Relaxed point defects in Ag2AlBS4 (I-4)

Each is one defect in a periodic cell, named by the atoms that it adds and removes. Nearby atoms may have rearranged, and its site needn't be the most stable one. Unless it was free, the lattice is the bulk crystal's, which may come from another functional.

One interstitial H atom (Ag12Al6B6HS24, charge +1), relaxed in r2SCAN:
49
Lattice="-8.3845 2.7948 -4.7732 -2.7948 8.3845 4.7732 2.7948 8.3845 -4.7732" pbc="T T T"
Ag -5.59 8.394 -7.12
S -4.015 10.168 -6.065
S -7.147 12.231 -6.102
S -7.146 6.641 -6.048
Al -5.654 11.107 -4.878
Ag -8.379 2.838 -4.776
Al -5.599 5.626 -4.757
Ag -8.386 8.419 -4.758
Ag -2.822 8.376 -4.769
S -0.957 9.557 -3.575
S -4.681 12.882 -3.61
S -6.604 4.053 -3.478
S 1.058 7.135 -3.484
S -4.561 7.166 -3.456
S -6.604 9.657 -3.459
S -6.626 15.251 -3.507
H -4.024 12.07 -2.723
B -5.587 2.822 -2.392
Ag -8.35 5.648 -2.416
B -5.565 8.418 -2.394
B 0.029 8.365 -2.421
Ag -8.403 11.199 -2.358
Ag -2.788 5.59 -2.348
B -5.656 14.076 -2.346
Ag -2.376 10.898 -1.997
S -1.221 1.805 -1.305
S -4.359 3.825 -1.269
S -6.814 7.422 -1.289
S -1.227 7.384 -1.308
S -9.953 9.424 -1.285
S -4.335 9.456 -1.264
S -6.838 12.999 -1.292
S -1.266 13.011 -1.309
S -4.345 15.031 -1.313
Ag -5.503 5.677 -0.062
Al -2.77 2.819 -0.018
Al -8.379 8.439 -0.009
Al -2.765 8.402 0.008
Ag -5.61 11.234 0.025
Ag -0.012 11.211 -0.027
Al -2.814 14.003 0.014
S -1.776 4.367 1.3
S -3.797 6.865 1.3
S -7.364 9.974 1.297
S -1.754 9.969 1.297
S -3.807 12.435 1.291
B -2.785 5.615 2.369
Ag -5.579 8.44 2.388
B -2.782 11.207 2.386

One interstitial H atom (Ag12Al6B6HS24, charge -1), loosely relaxed in r2SCAN:
49
Lattice="-8.3845 2.7948 -4.7732 -2.7948 8.3845 4.7732 2.7948 8.3845 -4.7732" pbc="T T T"
Ag -5.584 8.35 -7.588
Ag -5.634 13.933 -7.027
S -3.987 9.989 -6.237
S -7.109 6.595 -6.111
H -4.028 7.119 -5.97
S -7.063 12.056 -6.006
Ag -8.338 8.337 -4.784
Al -5.391 11.035 -4.797
Al -5.621 5.556 -4.736
Ag -2.889 13.886 -4.734
Ag -2.792 8.587 -4.516
S -6.557 15.15 -3.646
S 1.03 7.125 -3.545
S -6.553 9.539 -3.505
S -4.497 12.505 -3.504
S -6.628 4.019 -3.424
S -4.569 7.085 -3.409
S -0.875 9.639 -3.412
Ag -2.796 11.004 -2.613
Ag -8.272 11.183 -2.515
B -5.553 2.737 -2.424
Ag -2.783 5.538 -2.371
B -5.589 8.321 -2.354
B 0.079 8.328 -2.366
B -6.156 14.707 -1.791
S -9.906 9.427 -1.382
S -1.208 1.749 -1.329
S -4.327 3.752 -1.298
S -6.841 7.335 -1.269
S -1.211 7.327 -1.31
S -1.237 12.947 -1.327
S -6.862 13.008 -1.267
S -4.356 9.339 -1.249
S -4.343 15.12 -1.225
Ag -0.009 11.105 -0.081
Ag -5.499 11.262 -0.117
Al -2.82 13.965 -0.058
Al -2.741 2.78 -0.024
Al -2.777 8.333 -0.01
Al -8.391 8.419 -0.027
Ag -11.117 11.159 -0.016
S -3.816 6.767 1.238
S -7.305 9.981 1.184
S -1.737 4.328 1.284
S -1.757 9.904 1.264
S -3.778 12.404 1.276
Ag -5.593 8.37 2.326
B -2.79 5.569 2.358
B -2.758 11.156 2.366

One interstitial H atom (Ag32Al16B16HS64, atomic moments summing to 0.7 μB), relaxed in r2SCAN:
129
Lattice="0 -11.1794 -9.5463 -11.1794 0 -9.5463 11.1794 0 -9.5463" pbc="T T T"
Ag 0.004 -8.39 -26.233
S -1.563 -10.173 -25.153
Al -0.003 -5.588 -23.856
S 0.986 -9.579 -22.659
S -4.559 -9.617 -22.554
S -1.052 -7.128 -22.581
Ag 8.386 -11.172 -21.462
B -5.585 -8.38 -21.463
B -0.02 -8.37 -21.513
B -0.007 -2.807 -21.451
Ag 2.815 -5.582 -21.449
Ag 2.772 -11.088 -21.306
S -6.824 -9.397 -20.367
S -1.244 -9.404 -20.404
S -4.343 -7.363 -20.376
S 1.231 -7.385 -20.41
S -1.25 -3.822 -20.361
S 4.454 -9.377 -20.332
H 1.825 -10.174 -20.032
Ag -5.583 -11.175 -19.081
Ag 0.213 -11.032 -19.134
Al 2.697 -8.546 -19.131
Al -8.382 -8.384 -19.076
Al -2.787 -8.389 -19.094
Al 8.4 -8.385 -19.068
Ag 0.023 -5.61 -19.115
Al 2.798 -2.813 -19.07
Ag 0.013 -0.014 -19.081
Ag 5.579 -5.654 -19.023
S 3.723 -6.88 -17.857
S -9.397 -9.942 -17.786
S -3.796 -9.937 -17.789
S 7.359 -9.924 -17.773
S -7.37 -6.823 -17.791
S -1.799 -6.798 -17.821
S 1.759 -4.365 -17.793
S -3.833 -4.334 -17.785
S -1.792 -1.232 -17.801
S 1.732 -9.855 -17.51
Ag -5.59 -8.386 -16.71
Ag 5.527 -8.351 -16.727
B -8.386 -5.592 -16.683
B -2.81 -5.574 -16.701
B 2.775 -5.625 -16.721
B 8.389 -5.584 -16.69
Ag -0.012 -2.788 -16.704
Ag 5.582 -2.817 -16.718
B -2.806 0.001 -16.693
B 2.796 -0.008 -16.695
Ag -0.151 -8.281 -16.561
S -7.135 -10.17 -15.609
S -1.56 -10.194 -15.566
S -9.617 -6.609 -15.585
S -4.04 -6.599 -15.607
S 1.557 -6.608 -15.571
S 7.138 -6.601 -15.606
S -7.129 -4.575 -15.607
S -1.558 -4.574 -15.604
S 4.03 -4.606 -15.634
S -4.037 -1.028 -15.596
S 1.564 -1.033 -15.599
S 4.061 -10.188 -15.542
Ag -8.329 -8.379 -14.319
Ag -2.778 -8.365 -14.337
Ag 2.81 -8.392 -14.295
Ag 8.374 -8.389 -14.343
Al -5.583 -5.586 -14.302
Al -0.008 -5.591 -14.306
Al 5.583 -5.586 -14.316
Ag -8.341 -2.852 -14.253
Ag -2.791 -2.799 -14.31
Ag 2.839 -2.82 -14.327
Ag 8.388 -2.795 -14.309
Al -5.565 -0.022 -14.267
Al -0.007 -0.016 -14.33
S -4.546 -9.617 -13.035
S 1.019 -9.629 -13.004
S -1.007 -7.154 -13.015
S -6.58 -7.143 -13.003
S 4.58 -7.14 -13.014
S -10.171 -4.046 -13
S -4.563 -4.037 -13.008
S 1.019 -4.036 -13.034
S 6.565 -3.996 -13.035
S -6.592 -1.57 -12.976
S -1.011 -1.564 -13.02
S 4.528 -1.5 -12.982
B -5.531 -8.366 -11.921
B 0.008 -8.388 -11.909
Ag -2.776 -5.59 -11.935
Ag 2.794 -5.586 -11.929
Ag 8.35 -5.549 -11.943
B -5.575 -2.812 -11.889
B -0.009 -2.822 -11.931
B 5.555 -2.769 -11.915
Ag -8.383 -0.007 -11.905
Ag -2.8 -0.021 -11.926
S -1.23 -9.407 -10.813
S 1.248 -7.366 -10.821
S -4.304 -7.349 -10.826
S -6.804 -3.832 -10.787
S -1.241 -3.836 -10.838
S 4.341 -3.805 -10.814
S -9.938 -1.798 -10.815
S -4.338 -1.784 -10.804
S 1.22 -1.836 -10.812
S 6.821 -1.773 -10.83
Ag 0.006 -5.593 -9.536
Ag 5.591 -5.591 -9.548
Al -2.759 -2.784 -9.529
Al 2.788 -2.806 -9.51
Al 8.373 -2.795 -9.536
Ag 5.609 -0.036 -9.492
S -3.789 -4.351 -8.256
S -7.367 -1.24 -8.25
S -1.72 -1.174 -8.307
S -1.768 -6.828 -8.231
S 1.768 -4.354 -8.223
S 3.753 -1.195 -8.244
Ag -0.019 -2.761 -7.159
Ag 5.55 -2.751 -7.171
B -2.774 -0.005 -7.159
B 2.775 -0.009 -7.045
S -1.551 -4.562 -6.055
S -4.03 -1.037 -6.081
S 1.572 -1.069 -5.965
Al -5.575 -0.002 -4.771
Al -0.001 -0.021 -4.729
S -1.027 -1.569 -3.448

One interstitial C atom (Ag12Al6B6CS24, charge +2), loosely relaxed in r2SCAN:
49
Lattice="-8.3845 2.7948 -4.7732 -2.7948 8.3845 4.7732 2.7948 8.3845 -4.7732" pbc="T T T"
B -2.823 11.095 -7.212
Ag -5.814 8.375 -7.016
S -4.044 10.011 -6.173
S -7.174 12.249 -6.106
S -7.086 6.528 -5.996
Al -5.62 11.086 -5.015
Ag -8.283 8.416 -4.792
Ag -2.748 8.524 -4.683
Al -5.613 5.569 -4.594
S -4.424 12.844 -4.03
S -6.551 15.091 -3.849
S -4.52 7.202 -3.509
S 1.05 7.227 -3.484
S -6.552 9.728 -3.496
S -6.655 4.002 -3.391
S -1.021 9.687 -3.436
C -5.52 13.881 -3.24
Ag -8.462 5.684 -2.464
B -5.518 8.462 -2.452
B -0.03 8.412 -2.39
Ag -8.348 11.224 -2.416
Ag -2.879 11.355 -2.427
Ag -2.846 16.764 -2.367
Ag -2.806 5.603 -2.323
B -5.587 13.865 -1.717
S -4.328 3.679 -1.356
S -6.75 7.399 -1.422
S -4.269 9.486 -1.362
S -1.218 1.739 -1.268
S -1.222 7.362 -1.291
S -9.976 9.451 -1.348
S -1.28 13.015 -1.336
S -6.812 12.79 -0.954
S -4.35 14.986 -1.005
Ag -5.209 5.705 -0.353
Al -8.327 8.45 -0.259
Ag -0.187 11.196 -0.108
Al -2.76 2.781 0.003
Al -2.77 8.418 -0.027
Ag -11.117 11.199 -0.005
Al -2.703 13.942 0.164
Ag -5.443 10.949 0.261
S -1.8 4.437 1.211
S -3.855 6.911 1.299
S -7.413 9.833 1.259
S -1.745 9.92 1.331
S -3.765 12.403 1.402
B -2.815 5.639 2.324
B -2.767 11.135 2.444

One interstitial C atom (Ag12Al6B6CS24, charge +4), loosely relaxed in r2SCAN:
49
Lattice="-8.3845 2.7948 -4.7732 -2.7948 8.3845 4.7732 2.7948 8.3845 -4.7732" pbc="T T T"
Ag -5.6 8.602 -7.285
Ag -5.576 13.96 -6.974
S -7.048 6.743 -6.197
S -4.068 10.305 -6.145
S -7.215 12.289 -5.978
Al -5.764 16.176 -5.211
Al -5.527 5.688 -4.877
Ag -2.836 8.556 -4.859
Al -5.646 11.207 -4.772
Ag -8.196 19.225 -4.613
Ag -2.836 14.046 -4.46
Al -0.132 11.163 -4.358
S -6.749 4.208 -3.621
S 0.939 7.341 -3.559
S -6.523 9.499 -3.576
S -4.438 7.123 -3.524
S -4.584 12.714 -3.454
S -6.676 15.21 -3.458
S -1.254 9.659 -3.246
B -5.873 3.005 -2.528
Ag -2.615 5.712 -2.454
B -5.483 8.331 -2.467
Ag -8.098 11.113 -2.429
B -5.602 13.98 -2.419
B -0.04 8.463 -2.324
Ag -2.549 16.165 -2.337
C -3.503 2.413 -2.096
Ag -2.901 11.326 -2.122
S -2.075 1.746 -1.492
S -9.764 9.396 -1.384
S -4.21 3.817 -1.347
S -6.647 7.228 -1.324
S -4.368 9.342 -1.251
S -6.816 12.959 -1.319
S -4.448 15.059 -1.276
S -1.144 7.359 -1.233
S -1.152 13.04 -1.229
Ag -5.442 11.262 -0.207
Al -2.733 8.4 -0.058
Al -2.781 14.118 -0.07
Ag -0.004 5.53 -0.027
Ag -0.248 11.099 0.139
S -3.601 6.681 1.144
S -3.657 12.422 1.163
S -1.646 4.291 1.362
S -7.305 10.244 1.427
S -1.842 9.761 1.575
B -2.28 11.473 1.956
B -2.684 5.557 2.393

One interstitial C atom (Ag12Al6B6CS24), loosely relaxed in r2SCAN:
49
Lattice="-8.3845 2.7948 -4.7732 -2.7948 8.3845 4.7732 2.7948 8.3845 -4.7732" pbc="T T T"
Ag -5.564 8.476 -7.067
B -2.853 11.185 -7.14
Ag -5.654 13.986 -7.135
S -7.176 6.631 -6.082
S -7.163 12.15 -6.111
S -4.081 10.262 -5.973
Ag -8.371 8.425 -4.781
Ag -2.883 8.369 -4.841
Al -5.667 5.608 -4.749
Al -5.648 16.754 -4.747
Al -5.632 11.327 -4.637
S -0.951 9.519 -3.614
S -6.663 4.044 -3.453
S 1.027 7.072 -3.511
S -4.614 7.155 -3.457
S -6.609 9.638 -3.458
S -6.753 15.238 -3.498
S -3.501 12.69 -3.359
C -5.142 12.819 -3.413
Ag -2.758 5.597 -2.453
B 0.026 8.32 -2.457
B -5.756 13.948 -2.474
B -5.624 8.396 -2.375
Ag -8.381 11.178 -2.354
Ag -2.871 16.753 -2.327
Ag -2.486 10.784 -2.113
S -4.287 3.791 -1.383
S -1.233 1.775 -1.341
S -6.871 7.366 -1.275
S -1.258 7.361 -1.337
S -9.917 9.421 -1.306
S -6.924 12.97 -1.259
S -4.45 14.959 -1.34
S -4.398 9.395 -1.211
S -1.163 12.977 -1.237
Ag -5.236 5.784 -0.318
Ag -0.015 11.09 -0.098
Al -2.842 13.974 -0.093
Al -2.767 2.793 -0.035
Al -2.77 8.383 0.014
Ag -5.699 11.199 0.031
Ag -0.021 16.772 -0.011
S -3.811 12.39 1.212
S -1.78 4.363 1.267
S -7.448 9.915 1.326
S -1.75 9.944 1.287
S -3.783 6.88 1.359
B -2.795 11.188 2.346
B -2.773 5.59 2.393

One interstitial C atom (Ag12Al6B6CS24, charge -2), loosely relaxed in r2SCAN:
49
Lattice="-8.3845 2.7948 -4.7732 -2.7948 8.3845 4.7732 2.7948 8.3845 -4.7732" pbc="T T T"
Ag -5.517 8.477 -7.172
B -2.839 11.189 -7.109
Ag -5.683 13.936 -7.109
S -7.168 6.624 -6.083
S -7.105 12.103 -6.048
S -4.06 10.266 -5.938
Ag -3.433 13.847 -5.048
Ag -2.984 8.314 -4.78
Ag -8.3 8.474 -4.791
Al -5.708 5.536 -4.733
Ag 2.641 8.287 -4.743
Al -5.437 11.506 -4.544
S -0.82 9.451 -3.66
S -6.691 15.266 -3.65
S 0.948 6.947 -3.514
S -6.489 9.709 -3.524
S -6.73 3.984 -3.443
S -4.681 7.107 -3.401
C -4.767 12.982 -3.443
B -5.372 14.215 -2.799
Ag -2.757 10.207 -2.527
S -3.269 12.543 -2.522
Ag -2.786 5.571 -2.398
B 0.104 8.241 -2.435
B -5.663 8.405 -2.363
Ag -8.139 11.337 -2.372
S -9.831 9.661 -1.48
S -7.013 7.493 -1.37
S -4.41 15.176 -1.425
S -1.267 1.846 -1.293
S -1.267 7.37 -1.31
S -4.419 3.895 -1.25
S -6.914 13.107 -1.193
S -4.523 9.303 -1.083
S -0.795 13.206 -0.935
Al -2.961 13.662 -0.525
Ag -0.139 10.97 -0.16
Al -2.817 2.878 0.005
Al -8.5 8.551 -0.038
Ag -5.736 11.295 0.012
Al -2.834 8.311 0.052
S -3.852 6.679 1.204
S -3.838 12.432 1.243
S -1.719 4.385 1.278
S -1.843 9.917 1.303
S -7.411 9.944 1.376
B -2.712 5.662 2.386
Ag -5.397 8.345 2.41
B -2.832 11.218 2.352

One interstitial C atom (Ag12Al6B6CS24, charge -1, atomic moments summing to 0.6 μB), loosely relaxed in r2SCAN:
49
Lattice="-8.3845 2.7948 -4.7732 -2.7948 8.3845 4.7732 2.7948 8.3845 -4.7732" pbc="T T T"
Ag -5.54 8.558 -7.146
B -2.816 11.237 -7.107
Ag -5.634 13.938 -7.132
S -7.158 6.637 -6.125
S -7.112 12.104 -6.113
S -4.054 10.316 -5.941
Al -5.674 5.606 -4.774
Ag -3.025 8.363 -4.787
Ag -8.303 8.472 -4.821
Ag -3.144 13.935 -4.662
Al -5.53 11.459 -4.574
S -0.828 9.476 -3.697
S 0.982 6.973 -3.578
S -6.659 4.025 -3.488
S -6.526 9.66 -3.484
S -6.77 15.309 -3.549
S -4.652 7.092 -3.384
C -4.958 12.951 -3.39
Ag -2.777 10.245 -2.619
B 0.087 8.261 -2.494
S -3.508 12.514 -2.529
B -5.674 14.09 -2.543
Ag -2.749 5.521 -2.412
Ag -8.22 11.291 -2.429
B -5.659 8.355 -2.324
S -1.247 1.83 -1.363
S -1.249 7.363 -1.375
S -9.824 9.581 -1.423
S -4.491 15.159 -1.358
S -6.953 7.374 -1.267
S -6.874 13.079 -1.285
S -4.386 3.911 -1.24
S -4.498 9.303 -1.105
S -0.915 13.073 -1.134
Al -2.904 13.837 -0.402
Ag -0.004 11.009 -0.117
Al -2.763 2.873 -0.032
Al -2.781 8.33 0.001
Al -8.469 8.49 0.013
Ag -5.715 11.276 0.021
Ag -0.094 16.731 -0.014
S -3.793 6.746 1.228
S -1.789 9.929 1.249
S -3.803 12.424 1.184
S -1.686 4.383 1.261
S -7.402 9.96 1.382
B -2.798 11.208 2.307
B -2.693 5.639 2.374
Ag -5.498 8.322 2.38

One interstitial C atom (Ag12Al6B6CS24, charge +1, atomic moments summing to 0.6 μB), loosely relaxed in r2SCAN:
49
Lattice="-8.3845 2.7948 -4.7732 -2.7948 8.3845 4.7732 2.7948 8.3845 -4.7732" pbc="T T T"
Ag -5.541 8.126 -7.22
B -2.811 11.088 -7.203
S -4.061 9.996 -6.212
S -7.164 12.211 -6.086
S -7.099 6.559 -5.985
Al -5.57 11.104 -4.977
Ag -8.342 2.814 -4.772
Ag -8.289 8.433 -4.76
Al -5.629 5.586 -4.58
Ag -2.815 8.613 -4.605
S -4.428 12.853 -4.065
S -6.641 15.104 -3.921
S -4.536 7.196 -3.46
S -6.551 9.726 -3.491
S -6.655 4.005 -3.384
S 1.111 7.144 -3.427
S -0.969 9.659 -3.436
C -5.557 13.9 -3.247
Ag -2.924 11.322 -2.485
Ag -8.473 5.67 -2.429
B 0.018 8.373 -2.385
B -5.547 8.464 -2.425
Ag -8.302 11.244 -2.382
Ag -2.794 5.557 -2.315
Ag -2.891 16.703 -2.348
B -5.58 13.916 -1.736
S -6.789 7.43 -1.391
S -9.974 9.464 -1.358
S -1.338 13.038 -1.404
S -1.224 1.734 -1.286
S -4.341 3.675 -1.322
S -1.222 7.352 -1.3
S -4.269 9.482 -1.345
S -6.807 12.856 -0.928
S -4.388 15.03 -0.928
Ag -5.199 5.765 -0.361
Al -8.377 8.442 -0.186
Ag -0.278 11.167 -0.208
Al -2.752 2.775 -0.001
Al -2.746 8.43 -0.025
Al -2.704 13.965 0.139
Ag -5.433 10.995 0.236
S -1.807 4.434 1.219
S -7.387 9.866 1.25
S -3.84 6.94 1.288
S -1.722 9.92 1.347
S -3.74 12.404 1.388
B -2.826 5.655 2.32
B -2.755 11.136 2.447

One interstitial C atom (Ag12Al6B6CS24, charge +3, atomic moments summing to 0.6 μB), loosely relaxed in r2SCAN:
49
Lattice="-8.3845 2.7948 -4.7732 -2.7948 8.3845 4.7732 2.7948 8.3845 -4.7732" pbc="T T T"
Ag -5.606 8.541 -7.292
Ag -5.654 13.958 -6.989
S -7.086 6.708 -6.156
S -4.09 10.258 -6.147
S -7.204 12.218 -5.992
Al -5.551 5.66 -4.849
Ag -2.844 8.515 -4.844
Al -5.624 11.193 -4.763
Al -5.494 16.647 -4.788
Ag -8.359 8.352 -4.743
Ag -8.264 19.286 -4.695
Al -0.145 11.104 -4.477
Ag -2.835 14.14 -4.508
S -6.807 4.209 -3.598
S -4.505 7.134 -3.511
S 0.952 7.293 -3.546
S -6.536 9.545 -3.516
S -4.568 12.742 -3.477
S -6.617 15.242 -3.471
S -1.235 9.631 -3.269
B -5.914 2.978 -2.534
Ag -2.738 5.686 -2.368
B -5.536 8.326 -2.41
Ag -8.165 11.139 -2.398
B -5.595 14.004 -2.41
B -0.05 8.42 -2.328
C -3.556 2.274 -2.184
Ag -2.883 11.304 -2.195
Ag -2.452 16.157 -2.2
S -2.028 1.748 -1.591
S -4.256 3.733 -1.479
S -6.767 7.287 -1.313
S -9.754 9.384 -1.337
S -6.815 12.978 -1.319
S -4.422 15.038 -1.255
S -1.171 7.318 -1.246
S -4.362 9.312 -1.229
S -1.143 12.996 -1.232
Ag -5.28 11.342 -0.306
Al -2.759 14.076 -0.062
Al -2.729 8.374 -0.039
Ag -0.078 11.126 0.084
S -3.581 6.66 1.184
S -7.396 10.286 1.212
S -3.677 12.459 1.221
S -1.679 4.247 1.311
S -1.775 9.819 1.471
B -2.339 11.457 2
B -2.651 5.496 2.409

One interstitial Cl atom (Ag12Al6B6ClS24, charge -1), loosely relaxed in r2SCAN:
49
Lattice="-8.3845 2.7948 -4.7732 -2.7948 8.3845 4.7732 2.7948 8.3845 -4.7732" pbc="T T T"
Ag -5.609 9.595 -7.242
S -7.149 12.202 -6.121
S -3.789 10.183 -5.901
S -7.626 6.107 -5.505
Ag -8.148 8.469 -5.076
Ag -2.569 8.204 -4.867
Ag -8.149 14.053 -4.902
Al -5.587 5.518 -4.804
Al -0.023 11.137 -4.765
Al -5.569 11.167 -4.833
S 0.744 7.443 -3.753
S -4.571 7.159 -3.618
S -4.528 12.687 -3.556
S -6.608 9.641 -3.519
S -6.506 3.938 -3.431
S -1.197 9.775 -3.389
S -6.382 15.202 -3.434
Cl -9.288 15.794 -3.107
Ag -8.47 5.576 -2.589
B -5.607 8.332 -2.477
B -0.065 13.889 -2.473
B -5.456 2.76 -2.384
Ag -2.805 5.704 -2.43
B -0.133 8.5 -2.439
Ag -8.528 11.102 -2.391
B -5.495 13.893 -2.413
Ag -3.09 16.518 -2.364
Ag -3.024 11.148 -2.304
S -1.281 12.826 -1.458
S -1.521 1.491 -1.367
S -4.246 3.831 -1.352
S -6.861 7.299 -1.442
S -6.905 12.908 -1.422
S -1.257 7.414 -1.297
S -9.982 9.286 -1.283
S -4.423 9.307 -1.283
S -4.259 14.669 -1.155
Ag -5.579 5.588 -0.103
Ag -11.044 11.212 -0.07
Ag -5.596 11.225 -0.095
Al -8.324 8.327 -0.045
Al -2.845 8.356 0.035
Al -2.557 13.695 0.267
S -1.788 4.426 1.135
S -7.299 9.898 1.232
S -3.871 6.804 1.291
S -1.864 9.909 1.319
S -3.944 12.294 1.422
B -3.013 10.957 2.503

One interstitial Cl atom (Ag12Al6B6ClS24, charge +1), loosely relaxed in r2SCAN:
49
Lattice="-8.3845 2.7948 -4.7732 -2.7948 8.3845 4.7732 2.7948 8.3845 -4.7732" pbc="T T T"
Ag -5.581 11.05 -9.386
Ag -5.591 8.376 -7.211
B -2.827 11.162 -7.152
S -4.079 10.145 -6.094
S -7.148 12.209 -6.144
S -7.138 6.605 -5.997
Ag -2.776 8.355 -4.88
Al -5.616 11.203 -4.833
Ag -2.944 13.975 -4.83
Al -5.565 5.617 -4.719
Al -0.005 11.145 -4.738
S -6.636 9.628 -3.574
S -6.663 15.245 -3.598
S -6.589 4.041 -3.471
Cl -1.854 5.001 -3.529
S 0.946 7.079 -3.454
S -4.575 7.244 -3.513
S -1.059 9.58 -3.51
S -4.623 12.735 -3.509
B -5.608 8.452 -2.453
B -5.605 14.058 -2.502
Ag -8.348 5.628 -2.386
B -0.035 8.38 -2.409
Ag -2.746 11.238 -2.446
Ag -8.218 11.129 -2.258
Ag -3.408 6.012 -1.659
S -4.316 15.13 -1.55
S -9.965 9.486 -1.374
S -4.365 9.491 -1.353
S -6.863 13.085 -1.367
S -6.843 7.451 -1.336
S -1.288 13.062 -1.327
S -1.195 1.693 -1.169
S -4.39 3.724 -1.225
S -1.224 7.428 -1.219
Ag -5.919 11.101 -0.26
Ag 0.042 11.247 -0.212
Al -8.429 8.439 -0.061
Al -2.943 14.087 -0.084
Ag -0.062 5.563 -0.008
Al -2.833 8.424 -0.043
S -3.12 11.544 0.906
S -3.848 6.843 1.193
S -1.813 4.355 1.299
S -7.4 9.927 1.307
S -1.652 9.884 1.321
B -2.83 5.634 2.324
Ag -5.475 8.525 2.266
B -2.675 11.008 2.627

One interstitial Cl atom (Ag12Al6B6ClS24, atomic moments summing to 0.8 μB), loosely relaxed in r2SCAN:
49
Lattice="-8.3845 2.7948 -4.7732 -2.7948 8.3845 4.7732 2.7948 8.3845 -4.7732" pbc="T T T"
Ag -5.428 8.704 -7.408
S -6.823 6.914 -6.246
S -7.116 12.212 -6.089
S -3.968 10.224 -6.044
Al -5.583 5.681 -4.756
Al -5.615 11.159 -4.789
Ag -2.797 13.699 -4.784
Al -5.727 16.791 -4.844
Ag -8.407 8.281 -4.706
Ag -2.762 8.437 -4.695
Ag -8.315 19.508 -4.729
S -6.698 15.191 -3.556
S 0.941 7.23 -3.535
S -6.625 9.609 -3.476
S -4.67 12.729 -3.468
S -6.641 4.159 -3.407
S -4.551 7.182 -3.414
S -1.067 9.71 -3.366
Ag -3.422 16.048 -3.344
B -5.586 2.867 -2.438
Ag -8.433 5.756 -2.372
B -5.58 8.43 -2.356
B -0.03 8.438 -2.367
Ag -8.405 11.18 -2.403
B -5.717 13.958 -2.38
Ag -2.746 5.703 -2.311
Ag -2.849 11.267 -2.346
S -4.249 3.786 -1.389
S -10.018 9.421 -1.397
S -4.356 9.461 -1.267
S -6.907 12.934 -1.278
S -1.321 13.032 -1.304
S -4.508 14.982 -1.293
S -6.817 7.41 -1.222
S -1.194 7.42 -1.209
S -0.48 2.432 -0.701
Al -2.759 2.605 -0.138
Ag -0.09 11.172 -0.11
Al -2.795 8.451 0.021
Al -2.874 14.041 -0.023
Ag -5.533 11.249 0.055
S -3.807 6.792 1.144
S -7.544 10.073 1.064
S -1.899 4.325 1.28
S -1.774 9.995 1.344
S -3.788 12.481 1.35
B -2.877 5.595 2.314
B -2.576 11.412 2.404
Cl -5.223 9.281 3.13

One interstitial Ni atom (Ag12Al6B6NiS24, charge +2, atomic moments summing to 1.8 μB), loosely relaxed in r2SCAN:
49
Lattice="-8.3845 2.7948 -4.7732 -2.7948 8.3845 4.7732 2.7948 8.3845 -4.7732" pbc="T T T"
Ag -5.575 11.199 -9.503
Ag -5.411 8.894 -7.457
S -7.006 12.112 -6.226
S -7.154 6.599 -6.131
S -3.915 10.222 -6.017
Al -5.559 5.594 -4.761
Al -5.554 11.155 -4.766
Ag -2.794 8.401 -4.704
Al -0.047 11.197 -4.724
Ag -2.786 13.948 -4.749
Ag -8.139 13.338 -4.54
S 0.911 7.156 -3.582
S -6.601 4.054 -3.494
S -4.567 7.143 -3.477
S -6.599 9.585 -3.522
S -4.618 12.78 -3.495
S -6.742 15.239 -3.523
S -1.062 9.646 -3.412
B -5.535 2.848 -2.405
Ag -2.759 5.619 -2.371
Ag -8.317 5.668 -2.432
B -5.592 8.375 -2.391
B -0.034 8.375 -2.392
Ag -8.34 11.105 -2.414
B -5.68 13.986 -2.413
Ag -2.868 11.233 -2.345
B 0.02 13.978 -2.331
S -4.476 15.073 -1.375
S -4.299 3.869 -1.319
S -1.206 7.35 -1.25
S -6.81 7.363 -1.268
S -9.949 9.433 -1.268
S -4.357 9.389 -1.293
S -6.863 12.945 -1.317
S -1.304 1.749 -1.236
S -1.271 12.941 -1.177
Al -2.957 14.056 -0.134
Ag -0.018 5.52 0.03
Al -2.846 8.31 -0.023
Al -8.376 8.401 -0.025
Ag -5.577 11.2 -0.034
Ni -1.183 12.481 1.14
S -1.847 9.898 1.346
S -7.361 9.968 1.262
S -3.774 12.409 1.272
S -1.796 4.333 1.354
S -3.838 6.798 1.354
Ag -5.623 8.415 2.329
B -2.876 11.114 2.475

One interstitial Ni atom (Ag12Al6B6NiS24, charge +4), loosely relaxed in r2SCAN:
49
Lattice="-8.3845 2.7948 -4.7732 -2.7948 8.3845 4.7732 2.7948 8.3845 -4.7732" pbc="T T T"
Ag -5.636 8.375 -7.302
B -2.918 11.152 -7.15
S -4.093 10.107 -6.111
S -7.172 12.207 -6.061
S -7.127 6.66 -6.015
Al -5.556 5.608 -4.771
Ag -2.814 8.398 -4.833
Al -5.607 11.162 -4.785
Ag -8.385 8.382 -4.674
Ag 2.705 8.396 -4.675
Ag -8.373 13.981 -4.744
Al -0.036 11.173 -4.575
S -6.642 4.034 -3.507
S -4.493 7.114 -3.467
S 0.949 7.146 -3.466
S -6.564 9.58 -3.468
S -4.536 12.735 -3.533
S -6.583 15.245 -3.539
S -1.11 9.575 -3.433
Ni -2.801 2.809 -2.731
B -5.573 13.997 -2.474
Ag -8.387 5.59 -2.393
B -5.54 8.336 -2.404
Ag -8.353 11.1 -2.368
Ag -2.864 16.706 -2.445
Ag -2.741 5.654 -2.321
B -0.039 8.382 -2.338
Ag -2.794 11.207 -2.312
B -0.018 13.986 -2.323
S -6.857 13.001 -1.402
S -1.31 1.829 -1.287
S -4.338 3.748 -1.302
S -6.776 7.323 -1.32
S -4.281 9.339 -1.294
S -4.388 15.005 -1.33
S -1.213 7.334 -1.22
S -9.975 9.448 -1.229
S -1.249 12.947 -1.23
Ag -5.493 11.246 -0.545
Al -8.346 8.363 -0.094
Ag -5.531 5.594 0.018
Al -2.845 14.009 -0.037
Al -2.75 8.375 0.083
S -3.82 6.822 1.341
S -7.349 10.021 1.305
S -1.777 4.376 1.375
S -1.715 9.939 1.382
S -3.826 12.336 1.36
B -2.683 11.18 2.469
